Relaxed crystal structures

V18Cr18Al18C17 (P-3m1), no spin, relaxed in r2SCAN:
{"group": "P-3m1", "cell": {"a": 8.543, "c": 12.846}, "sites": [["V", "6i", 0.1112, 0.8888, 0.0888], ["V", "6i", 0.4445, 0.5555, 0.0888], ["V", "6i", 0.7776, 0.2224, 0.0883], ["Cr", "6i", 0.1072, 0.8928, 0.4203], ["Cr", "6i", 0.4448, 0.5552, 0.4179], ["Cr", "6i", 0.7785, 0.2215, 0.418], ["Al", "6i", 0.1104, 0.8896, 0.7429], ["Al", "6i", 0.4443, 0.5557, 0.7419], ["Al", "6i", 0.779, 0.221, 0.7413], ["C", "1a", 0, 0, 0], ["C", "6g", 0.3333, 0, 0], ["C", "2d", "1/3", "2/3", 0.0005], ["C", "6h", 0.3312, 0, 0.5], ["C", "2d", "1/3", "2/3", 0.4996]]}

V18Cr18Ge18C17 (P-3m1), no spin, relaxed in r2SCAN:
{"group": "P-3m1", "cell": {"a": 8.846, "c": 11.982}, "sites": [["V", "6i", 0.1113, 0.8887, 0.0907], ["V", "6i", 0.444, 0.556, 0.0902], ["V", "6i", 0.778, 0.222, 0.0906], ["Cr", "6i", 0.1058, 0.8942, 0.4163], ["Cr", "6i", 0.4446, 0.5554, 0.4176], ["Cr", "6i", 0.7809, 0.2191, 0.4158], ["Ge", "6i", 0.1097, 0.8903, 0.7429], ["Ge", "6i", 0.4454, 0.5546, 0.7419], ["Ge", "6i", 0.7784, 0.2216, 0.741], ["C", "1a", 0, 0, 0], ["C", "6g", 0.3335, 0, 0], ["C", "2d", "1/3", "2/3", -0.0007], ["C", "6h", 0.3303, 0, 0.5], ["C", "2d", "1/3", "2/3", 0.5012]]}
